Relaxed structures: P63/mmc Sr(10-11) on P42/mnm IrO2(100)

2 cells of Sr(10-11) on 5 of IrO2(100), with [1-210] along [010]; the film is strained by +4.5% and −1.4% in the plane and −1.6% along its normal. The learned potential PET-MAD placed the film on the substrate, for up to three pairs of terminations. DFT then relaxed up to 6 Å on each side of the interface, with the rest of the substrate held and the rest of the film rigid, and the same atoms of each slab alone.

The interface (Ir30O60Sr16), relaxed in r2SCAN+rVV10:
106
Lattice="0 4.4701 0 -15.7942 0 0 0 0 35.84" pbc="T T F"
O -12.637 1.662 6.501
O -9.478 1.662 6.501
O -6.319 1.662 6.501
O -3.161 1.662 6.501
O -0.002 1.662 6.501
Ir -14.218 2.199 7.503
Ir -11.059 2.199 7.503
Ir -7.901 2.199 7.503
Ir -4.742 2.199 7.503
Ir -1.583 2.199 7.503
O -12.639 3.123 8.352
O -9.48 3.123 8.352
O -6.321 3.123 8.352
O -3.162 3.123 8.352
O -0.003 3.123 8.352
O -14.215 0.891 8.902
O -11.056 0.891 8.902
O -7.897 0.891 8.902
O -4.738 0.891 8.902
O -1.579 0.891 8.902
Ir -12.635 0.009 9.745
Ir -9.476 0.009 9.745
Ir -6.317 0.009 9.745
Ir -3.158 0.009 9.745
Ir 0 0.009 9.745
O -14.214 3.613 10.616
O -11.056 3.613 10.616
O -7.897 3.613 10.616
O -4.738 3.613 10.616
O -1.579 3.613 10.616
O -12.636 1.378 11.136
O -9.477 1.378 11.136
O -6.318 1.378 11.136
O -3.159 1.378 11.136
O -0.001 1.378 11.136
Ir -14.215 2.235 12.002
Ir -11.056 2.235 12.002
Ir -7.897 2.235 12.002
Ir -4.738 2.235 12.002
Ir -1.579 2.235 12.002
O -12.635 3.09 12.857
O -9.476 3.09 12.857
O -6.318 3.09 12.857
O -3.159 3.09 12.857
O 0 3.09 12.857
O -14.215 0.855 13.383
O -11.056 0.855 13.383
O -7.897 0.855 13.383
O -4.738 0.855 13.383
O -1.579 0.855 13.383
Ir -6.312 0 14.222
Ir -3.152 0.009 14.247
Ir -9.481 4.469 14.223
Ir -12.643 0.011 14.258
Ir -0.001 4.458 14.256
O -7.892 3.559 15.02
O -14.222 3.591 15.13
O -4.727 3.639 15.072
O -1.574 3.601 15.121
O -11.068 3.651 15.083
O -12.63 1.395 15.641
O -9.465 1.384 15.556
O -6.334 1.376 15.566
O -3.174 1.4 15.613
O 0.001 1.313 15.677
Ir -7.9 2.229 16.447
Ir -11.002 2.264 16.434
Ir -4.791 2.262 16.427
Ir -14.228 2.211 16.535
Ir -1.588 2.194 16.506
O -9.431 3.122 17.244
O -6.341 3.107 17.256
O -3.249 3.143 17.409
O -12.567 3.207 17.403
O -0.021 2.917 17.492
O -10.657 0.732 17.65
O -4.997 0.826 17.666
O -1.614 0.708 17.925
O -14.249 0.733 18.178
O -7.983 1.323 18.451
Ir -12.269 0.436 18.637
Ir -3.537 0.401 18.805
Sr -7.84 3.602 19.056
Ir -0.143 0.504 19.389
Ir -9.948 1.387 19.375
Sr -1.902 2.619 19.405
Ir -5.972 1.312 19.533
Sr -14.071 2.778 19.468
O -11.847 1.595 20.346
O -4.145 1.686 20.255
O -2.013 0.267 20.413
O -9.083 2.465 20.875
O -14.54 0.453 20.965
Sr -10.983 3.735 21.081
Sr -4.483 3.805 21.372
Sr -7.857 1.039 22.058
Sr -0.676 0.074 22.28
Sr -13.221 1.364 22.625
Sr -2.656 1.625 25.443
Sr -10.553 3.86 25.443
Sr -6.937 1.639 26.081
Sr -14.834 3.874 26.081
Sr -12.262 1.628 28.651
Sr -4.364 3.863 28.651
Sr -0.735 1.637 29.249
Sr -8.632 3.872 29.249

The strained slab of P63/mmc Sr(10-11) alone (Sr16), relaxed in r2SCAN+rVV10:
16
Lattice="0 4.4701 0 -15.7942 0 0 0 0 24" pbc="T T F"
Sr -14.467 1.07 6.91
Sr -6.57 3.305 6.91
Sr -2.932 1.065 7.478
Sr -10.829 3.3 7.478
Sr -8.275 1.069 10.05
Sr -0.378 3.304 10.05
Sr -12.56 1.068 10.674
Sr -4.663 3.304 10.674
Sr -2.061 1.07 13.284
Sr -9.958 3.305 13.284
Sr -6.342 1.085 13.922
Sr -14.239 3.32 13.922
Sr -11.667 1.073 16.492
Sr -3.77 3.308 16.492
Sr -0.14 1.083 17.09
Sr -8.037 3.318 17.09
